Relaxed structures from a DFT study of an O vacancy near the interface of SiO2 on the polar faces of GaN

They can include metastable forms and reference structures, such as a clean host or a free molecule. Learned potentials proposed many of the starting structures, and made any amorphous part.

A periodic cell (Ga158H12N150O145Si66, charge +2), relaxed in HSE06:
531
Lattice="11.0371 11.4701 0 -11.9201 11.4701 0 0.483 -0.349 25.1699" pbc="T T T"
N -3.018 7.21 0.47
N -9.191 8.861 0.452
N 2.303 8.857 0.452
N -3.468 18.686 0.507
N -6.901 11.124 0.598
N 4.59 11.122 0.625
N -2.095 4.199 0.698
N 3.215 5.736 0.72
N 0.123 6.49 0.727
N -6.078 8.019 0.697
N 5.401 8.015 0.702
N -2.549 15.663 0.708
N -5.685 16.357 0.74
N 2.771 17.208 0.738
N -0.331 17.957 0.737
N -0.772 9.574 0.831
N -3.77 10.359 0.836
N 7.713 10.353 0.844
N -10.03 11.957 0.806
N 5.804 16.361 0.766
N -1.216 21.049 0.826
N -1.171 1.202 0.901
N 1.004 3.479 0.854
N 1.446 11.939 0.866
N -1.613 12.668 0.918
N -4.733 13.401 0.892
N 6.752 13.403 0.914
N -7.82 14.192 0.948
N 0.561 14.947 0.869
N 3.662 14.201 0.993
Ga -1.23 7.745 1.248
Ga -7.415 9.356 1.229
Ga 4.071 9.358 1.24
Ga -3.466 5.449 1.266
Ga 1.881 7.073 1.283
Ga -4.282 8.55 1.313
Ga 7.191 8.55 1.336
Ga -10.46 10.111 1.321
Ga 1.024 10.099 1.331
Ga -3.916 16.912 1.268
Ga 1.428 18.535 1.288
Ga -1.673 19.217 1.263
Ga -2.508 2.448 1.443
Ga 2.759 4 1.446
Ga -0.359 4.752 1.377
Ga 4.989 6.207 1.383
Ga -5.171 11.591 1.384
Ga 6.314 11.59 1.401
Ga -8.21 12.361 1.367
Ga 3.274 12.362 1.375
Ga -2.953 13.912 1.441
Ga -0.808 16.215 1.379
Ga 4.546 17.678 1.389
Ga 0.558 1.714 1.498
Ga -2.035 10.896 1.491
Ga 9.444 10.898 1.494
Ga 0.117 13.181 1.514
Ga -6.051 14.662 1.52
Ga 5.432 14.663 1.544
Ga 2.313 15.47 1.462
N -1.236 7.778 3.238
N -7.399 9.323 3.222
N 4.085 9.322 3.237
N -1.68 19.252 3.25
N -0.338 4.729 3.326
N -3.425 5.503 3.257
N 4.974 6.258 3.321
N 1.891 7.048 3.257
N -4.297 8.537 3.269
N 7.18 8.539 3.285
N 1.015 10.074 3.293
N -5.183 11.596 3.339
N -8.253 12.365 3.33
N -0.785 16.199 3.334
N -3.875 16.973 3.257
N 4.534 17.729 3.325
N 1.448 18.52 3.265
N 0.571 21.55 3.276
N 0.576 1.681 3.414
N 2.759 3.982 3.373
N -2.074 10.85 3.413
N 9.407 10.851 3.414
N 6.303 11.594 3.359
N 3.233 12.366 3.351
N 0.134 13.155 3.433
N -2.984 13.917 3.39
N 8.503 13.915 3.391
N -6.066 14.667 3.431
N 2.318 15.452 3.39
N 5.419 14.667 3.454
Ga 0.111 6.529 3.909
Ga -2.978 7.267 3.936
Ga 5.407 8.049 3.934
Ga -6.074 8.053 3.922
Ga -9.141 8.82 3.935
Ga 2.342 8.814 3.938
Ga -0.75 9.543 3.941
Ga -0.334 17.998 3.915
Ga -3.424 18.735 3.945
Ga -1.189 21.015 3.948
Ga -1.2 1.173 4.023
Ga 0.992 3.477 4.002
Ga -2.11 4.246 3.967
Ga -5.17 5.002 3.988
Ga 3.206 5.774 3.963
Ga -3.857 10.319 3.96
Ga 7.627 10.316 3.979
Ga -6.945 11.083 3.962
Ga 4.537 11.084 3.978
Ga -10.019 11.851 3.97
Ga 1.465 11.855 3.974
Ga -1.646 12.648 4.016
Ga -4.744 13.377 4.007
Ga 6.742 13.376 4.019
Ga -7.845 14.155 4.008
Ga 3.637 14.155 4.021
Ga 0.551 14.953 4.011
Ga -2.559 15.718 3.969
Ga -5.615 16.47 3.987
Ga 2.766 17.242 3.969
N 0.991 3.459 5.932
N -2.109 4.243 5.916
N 3.215 5.762 5.91
N 0.116 6.522 5.883
N -2.978 7.28 5.903
N -6.065 8.047 5.894
N 5.418 8.041 5.907
N -9.137 8.822 5.896
N 2.343 8.81 5.899
N -0.747 9.553 5.897
N -3.861 10.326 5.915
N 7.626 10.316 5.934
N -6.945 11.088 5.923
N 4.536 11.086 5.949
N -10.031 11.845 5.917
N 1.452 11.856 5.93
N -4.762 13.388 5.942
N 0.555 14.94 5.942
N -2.561 15.721 5.919
N -5.628 16.471 5.935
N 5.856 16.469 5.936
N 2.78 17.223 5.916
N -0.325 17.993 5.887
N -3.426 18.745 5.909
N -1.182 21.021 5.901
N -1.651 12.64 5.959
N 9.835 12.627 5.965
N 6.724 13.386 5.955
N -7.851 14.161 5.953
N 3.634 14.162 5.973
Ga -0.334 4.732 6.537
Ga 1.887 7.026 6.529
Ga -1.213 7.785 6.543
Ga 1.01 10.073 6.539
Ga -2.083 10.827 6.518
Ga 9.406 10.814 6.545
Ga 0.135 13.149 6.546
Ga -2.999 13.93 6.53
Ga 8.493 13.919 6.537
Ga -0.783 16.203 6.537
Ga 1.456 18.501 6.513
Ga -1.662 19.257 6.546
Ga 0.585 1.664 6.558
Ga 2.745 3.989 6.563
Ga -3.429 5.505 6.582
Ga 4.971 6.264 6.588
Ga -4.304 8.55 6.554
Ga 7.179 8.541 6.582
Ga -7.376 9.309 6.57
Ga 4.103 9.298 6.573
Ga -5.179 11.603 6.564
Ga 6.313 11.599 6.574
Ga -8.278 12.362 6.558
Ga 3.208 12.371 6.577
Ga -6.074 14.687 6.565
Ga 5.411 14.686 6.577
Ga 2.311 15.453 6.587
Ga -3.881 16.981 6.603
Ga 4.537 17.739 6.579
Ga 0.564 21.545 6.572
N 1.481 18.494 8.443
N 0.598 1.644 8.505
N 2.72 4 8.501
N -0.332 4.711 8.482
N -3.44 5.504 8.54
N 1.892 7.023 8.471
N -1.219 7.796 8.521
N -4.298 8.561 8.521
N -7.361 9.31 8.548
N 1.013 10.076 8.504
N -2.069 10.826 8.468
N 9.424 10.795 8.495
N -5.17 11.613 8.524
N 6.323 11.605 8.533
N -8.284 12.366 8.508
N 0.136 13.144 8.497
N -3.024 13.936 8.457
N 8.477 13.914 8.461
N -6.088 14.698 8.514
N 5.401 14.698 8.533
N 2.292 15.448 8.543
N -0.786 16.179 8.481
N 4.546 17.733 8.545
N -1.673 19.254 8.506
N 0.565 21.545 8.547
N 4.968 6.257 8.559
N 7.183 8.545 8.554
N 4.111 9.287 8.551
N 3.202 12.375 8.555
N -3.907 16.98 8.57
Ga 9.82 12.629 9.007
Ga -1.681 12.659 8.99
Ga -0.293 17.981 9.012
Ga -2.101 4.21 9.119
Ga 0.137 6.492 9.067
Ga 2.313 8.781 9.137
Ga -0.739 9.587 9.13
Ga -3.823 10.345 9.147
Ga -6.944 11.129 9.125
Ga 4.557 11.094 9.094
Ga 1.414 11.853 9.143
Ga -4.771 13.423 9.136
Ga -7.877 14.189 9.078
Ga 3.638 14.202 9.149
Ga -2.56 15.696 9.131
Ga 1.883 20.25 9.133
Ga 0.98 3.429 9.169
Ga 3.194 5.757 9.207
Ga -3.001 7.279 9.157
Ga -6.03 8.022 9.197
Ga 5.45 8.004 9.221
Ga 7.668 10.33 9.173
Ga -10.019 11.85 9.218
Ga 6.727 13.419 9.152
Ga 0.527 14.923 9.189
Ga 2.772 17.226 9.19
Ga -3.423 18.745 9.225
Ga -1.182 21.002 9.202
Ga -5.669 16.447 9.265
Ga 5.842 16.458 9.252
N 9.79 12.632 10.883
N -1.721 12.683 10.865
N -0.228 17.978 10.882
N -2.108 4.191 11.036
N 0.125 6.504 10.988
N -7.933 14.215 10.966
N 0.927 3.372 11.143
N 3.175 5.761 11.14
N 2.334 8.784 11.083
N -3.751 10.377 11.096
N 7.728 10.36 11.124
N -6.949 11.14 11.116
N 4.532 11.097 11.095
N -4.809 13.436 11.094
N 6.697 13.431 11.095
N 3.615 14.176 11.108
N -2.575 15.689 11.065
N 2.796 17.191 11.115
N 1.926 20.243 11.079
N -2.989 7.299 11.156
N 5.463 8.025 11.25
N -6.002 8.051 11.224
N -0.687 9.575 11.183
N 1.408 11.849 11.17
N 0.46 14.886 11.206
N 5.839 16.459 11.243
N -3.43 18.734 11.223
N -1.141 20.942 11.248
N -9.984 11.844 11.263
N -5.722 16.42 11.295
Ga -1.186 7.762 11.415
Ga 3.197 12.392 11.441
Ga -7.366 9.33 11.454
Ga 4.096 9.293 11.473
Ga -1.966 10.953 11.633
Ga -0.822 16.299 11.613
Ga 0.445 1.546 11.684
Ga -0.356 4.722 11.659
Ga 9.538 10.898 11.666
Ga -5.134 11.634 11.685
Ga 6.353 11.639 11.684
Ga -8.189 12.501 11.749
Ga -0.037 13.051 11.676
Ga -3.014 13.908 11.663
Ga 8.5 13.88 11.658
Ga -1.58 19.055 11.676
Ga 2.69 3.968 11.802
Ga -3.388 5.454 11.77
Ga 1.843 6.993 11.84
Ga -6.222 14.579 11.753
Ga -3.91 16.906 11.817
Ga 1.457 18.444 11.777
Ga -4.23 8.639 11.873
Ga 7.245 8.626 11.911
Ga 1.097 10.046 11.904
Ga 5.378 14.651 11.86
Ga 2.273 15.44 11.852
Ga 4.496 17.717 11.925
Ga 0.648 21.485 11.893
Ga 4.876 6.247 11.995
O -0.899 11.848 13.132
O -1.287 17.472 13.085
O 10.613 11.837 13.156
H 2.693 3.908 13.335
O -7.137 13.478 13.262
H 1.239 18.383 13.291
O -0.322 5.154 13.409
H 1.637 7.063 13.352
O -5.203 11.419 13.449
O 6.221 11.462 13.446
O -2.877 13.541 13.433
O 8.675 13.576 13.441
H 2.169 15.376 13.374
O -2.991 5.35 13.516
O -10.01 9.724 13.638
O 1.647 9.953 13.631
O 5.084 14.386 13.628
O -3.695 16.651 13.602
O -4.057 9.009 13.654
O 7.299 9.028 13.695
O 4.729 6.332 13.832
O 4.359 17.749 13.755
Si 9.491 12.44 14.226
Si -2.005 12.455 14.227
Si -1.611 5.332 14.325
Si -2.292 17.01 14.288
Si -4.336 10.437 14.368
Si 7.089 10.485 14.379
O 8.574 11.159 14.633
O -2.891 11.166 14.69
O -8.251 8.052 14.851
O 3.213 8.167 14.87
Si -9.074 9.441 14.89
Si 2.545 9.643 14.921
O -7.912 10.588 14.9
Si -7.067 13.862 14.863
O -5.972 15.083 14.889
O 3.718 10.772 14.962
Si 3.471 18.079 15.044
Si 4.643 14.284 15.148
O -1.685 15.769 15.107
O -1.513 6.748 15.189
Si 3.888 6.722 15.154
O 3.031 14.425 15.348
O 2.292 16.982 15.296
O -2.373 18.304 15.264
O -1.608 4.167 15.445
O -1.225 13.179 15.443
O -8.491 14.404 15.422
O -0.811 1.626 15.511
O 2.78 5.539 15.47
O -5.295 10.302 15.688
O 0.915 3.579 15.842
O 6.227 10.475 15.76
O -6.643 12.622 15.831
O -3.926 6.119 15.89
Si -6.741 10.999 15.945
O 5.075 12.894 15.854
Si 2.444 4.06 16.036
Si 4.846 11.289 16.013
Si 2.075 15.543 16.018
O 5.27 15.582 15.981
O -4.687 17.413 15.987
Si -0.603 3.115 16.115
Si -1.026 14.663 16.074
O 0.553 15.014 16.086
Si -5.25 15.87 16.112
Si -2.626 7.035 16.305
O 1.752 9.741 16.311
O 1.127 20.925 16.261
Si -3.475 18.439 16.424
O -6.663 6.686 16.454
O -2.879 8.61 16.55
Si -4.527 4.834 16.644
O 4.718 6.884 16.583
O -4.082 14.904 16.637
O 8.201 8.557 16.705
O -0.727 10.144 16.791
O -1.375 21.321 16.845
O -3.593 3.659 17.178
O -6.391 15.985 17.271
Si -2.177 9.808 17.395
O -7.214 10.414 17.405
Si 9.076 9.664 17.515
Si 0.698 9.793 17.491
O 4.329 10.947 17.509
O -3.137 11.091 17.54
O 2.576 15.755 17.521
Si 0.091 20.98 17.462
O -1.729 14.649 17.558
O -1.058 3.083 17.695
O 2.601 4.077 17.656
O -2.249 6.436 17.784
O 8.242 11.033 17.768
O -2.901 17.884 17.835
Si 5.214 5.999 17.86
Si -6.24 6.814 17.995
Si -3.298 14.652 18.029
O -4.79 5.795 18.197
O 0.59 8.343 18.225
Si -2.542 3.206 18.335
O 0.096 19.568 18.275
O -5.816 8.315 18.376
O -10.454 10.716 18.465
O 1.105 10.932 18.577
O 6.536 6.452 18.706
Si -6.419 9.826 18.694
O -3.854 13.283 18.69
Si 2.645 5.032 18.933
O -1.888 9.377 18.937
Si -3.889 11.685 18.854
Si 2.535 16.466 18.94
Si -3.158 5.923 19.001
O 4.015 5.872 18.952
O -5.326 10.968 18.984
O 8.044 13.319 19.035
O 3.755 17.577 18.987
O -2.444 20.665 19.02
O 1.372 5.978 19.104
Si 4.522 11.292 19.074
Si 7.657 11.752 19.115
O -3.682 15.809 19.11
Si -3.86 17.424 19.058
O 1.15 17.262 19.174
O 6.089 11.577 19.295
O -2.718 4.432 19.41
O 3.732 12.681 19.375
Si 0.904 7.468 19.544
Si 0.497 18.685 19.579
O -7.321 9.578 20.001
O 4.037 10.016 19.981
Si -10.55 11.251 19.975
O 2.777 15.252 19.953
O 1.786 1.407 20.054
Si 0.909 11.494 20.091
O 2.628 3.953 20.195
O -3.142 11.276 20.23
O 1.341 13.048 20.246
O -3.076 6.891 20.265
O 2.122 8.177 20.316
Si -1.902 10.261 20.307
Si 2.852 13.676 20.313
Si 9.594 10.065 20.384
O 8.354 11.086 20.423
O -3.394 18.103 20.438
O 1.624 19.511 20.366
O -0.411 7.23 20.483
O 10.914 11.016 20.496
O -0.618 11.207 20.516
Si 2.806 2.465 20.602
O -0.767 18.392 20.554
Si -8.561 9.254 20.978
Si 2.882 9.45 20.98
O -9.481 10.596 20.963
O 1.831 10.669 21.123
Si -1.84 7.501 21.19
Si -2.17 18.753 21.273
O -2.035 9.09 21.405
O -7.864 13.62 21.467
O -2.281 20.36 21.469
O 3.583 13.742 21.739
O -6.604 11.469 22.337
O 4.919 11.53 22.364
O -8.234 8.857 22.504
O 3.257 8.947 22.483
O -1.961 6.781 22.648
Si -7.064 12.925 22.765
O -2.303 18.177 22.799
Si 4.417 12.964 22.857
O -5.759 8.944 23.407
O 5.729 8.957 23.432
O 4.905 4.46 23.495
O -0.455 4.681 23.523
O 1.151 7.645 23.509
O -5.871 13.726 23.473
O 4.482 15.949 23.528
O 0.657 19.124 23.546
O -1.656 2.28 23.584
O 2.334 5.018 23.552
O -2.129 13.702 23.626
O 5.627 13.716 23.634
O -3.56 15.872 23.637
O -0.866 16.071 23.554
O 1.886 16.514 23.575
O 1.096 1.17 23.666
O -3.116 4.451 23.651
O -4.535 6.563 23.652
O 6.964 6.562 23.669
O 4.273 6.905 23.808
O -3.157 8.637 23.808
O 8.335 8.637 23.8
Si 2.307 8.705 23.8
O -9.789 10.214 23.833
Ga -5.879 10.677 23.791
O -1.574 10.659 23.839
Ga 5.598 10.697 23.804
O 9.897 10.665 23.825
O -4.143 11.212 23.793
O 7.342 11.22 23.821
O -8.293 12.617 23.823
O 0.687 12.652 23.751
O 3.818 18.376 23.833
Si 1.84 20.155 23.819
Si -2.977 7.044 23.892
O 1.654 10.199 23.895
Si -3.4 18.521 23.938
Si -1.683 3.807 24.048
Ga 0.79 5.907 23.95
O 3.265 12.508 23.973
Ga -5.319 15.493 23.958
Ga 6.163 15.489 23.997
Ga 0.323 17.362 23.953
Ga -0.647 0.906 24.106
Si 3.777 5.38 24.102
Si -5.762 7.553 24.105
Si 5.73 7.558 24.107
Ga -1.058 12.366 24.116
Si -2.129 15.239 24.055
Si 3.331 16.846 24.116
Si -3.038 10.166 24.239
Si 8.439 10.164 24.247
Si -9.615 11.766 24.222
Si 1.88 11.75 24.277
H 1.5 3.086 25.003
H -0.339 9.352 24.987
H -4.262 13.018 25.038
H 1.058 14.543 25.018
H -0.795 20.813 24.981
H 7.186 13.022 25.061
H -7.282 13.867 25.104
H 4.222 13.873 25.15
